KVBr5Cl (Imm2)

KVBr5Cl was derived from KVCl6 (F-43m; itself a constructed crystal) by replacing 83.3% of the Cl by Br in an ordered pattern.

Method
The geometry is from r2SCAN (our DFT code, 500 eV cutoff) under symmetry constraints. Values from the hybrid HSE06 (our DFT code) and PBEsol (our DFT code) follow a separate relaxation.

Computing times, on virtual CPUs of a shared AMD EPYC server
Method | k-points | One run
r2SCAN (our DFT code) | 5×5×5 | 57 s on 1 CPU
r2SCAN (VASP) | 5×5×5 | not given
PBEsol (our DFT code) | 5×5×5 | 32 s on 1 CPU
SCAN (GPAW) | 5×5×5 | not given
HSE06 (our DFT code) | 5×5×5 | 57 s on 4 CPUs
r2SCANh (VASP) | 3×3×3 | not given
PBEsol+DMFT (w2dynamics) | 6×6×6 | not given
One run is the wall time to compute the 8-atom cell from scratch, at fixed geometry with those k-points, plus any analysis of its bands, orbitals and charges, which differs between methods. Semilocal runs correct the energies, forces and stresses of r2SCANh (VASP) for a coarse k-mesh, and a single run's time leaves them out. DMFT's k-points and times are for primitive cells, which can have fewer atoms, and one run covers its bands and all the iterations of its loop.

The cell's proportions changed by 50% as it relaxed. The formation energy's elemental references include the Br2 molecule.

Structure
The crystal is orthorhombic (Imm2). Its primitive cell in JSON:
{"lattice_angstrom": [[-4.0751, -4.2851, -3.6837], [0.0, -8.5702, 0.0], [-4.0751, -4.2851, 3.6837]], "species": ["Br", "Br", "Br", "Br", "Br", "Cl", "K", "V"], "fractional": [[0.9879, 0.5452, 0.5157], [0.9879, 0.9511, 0.5157], [0.5157, 0.9511, 0.9879], [0.5157, 0.5452, 0.9879], [0.0448, 0.4552, 0.0448], [0.4779, 0.0221, 0.4779], [0.9648, 0.0352, 0.9648], [0.7552, 0.7448, 0.7552]]}

V has 5 Br at 2.36 to 2.46 and 1 Cl at 2.26 Å.

Stability
At 0 K, PBEsol finds a vibration that is very soft or unstable.

Properties
Method | Band gap (eV) | Formation energy (eV/atom) | Volume per atom (Å³)
r2SCAN | 0.64 | −1.230 | 32.16
HSE06 | 1.46 | −1.081 | 34.50
PBEsol | 0.42 | −1.100 | 30.27

In r2SCAN the gap is indirect; the valence edge is mainly Br p; the conduction edge is mainly V d. The machine-learned potential PET-MAD-S 1.6 has no result, as it relaxes the crystal to another structure. Dynamical mean-field theory (PBEsol+DMFT in w2dynamics; U = 5.8 eV and J = 0.64 eV on V d; a static U of 3 eV on Br p and 4 eV on Cl p) describes the paramagnet at 600 K. Such results depend on U and J, and a gap is typically 0.6 eV off. The paramagnet is an insulator, whose states are 2% V d just below the gap and 71% just above. It has a gap of about 0.3 eV and no large unscreened d moment.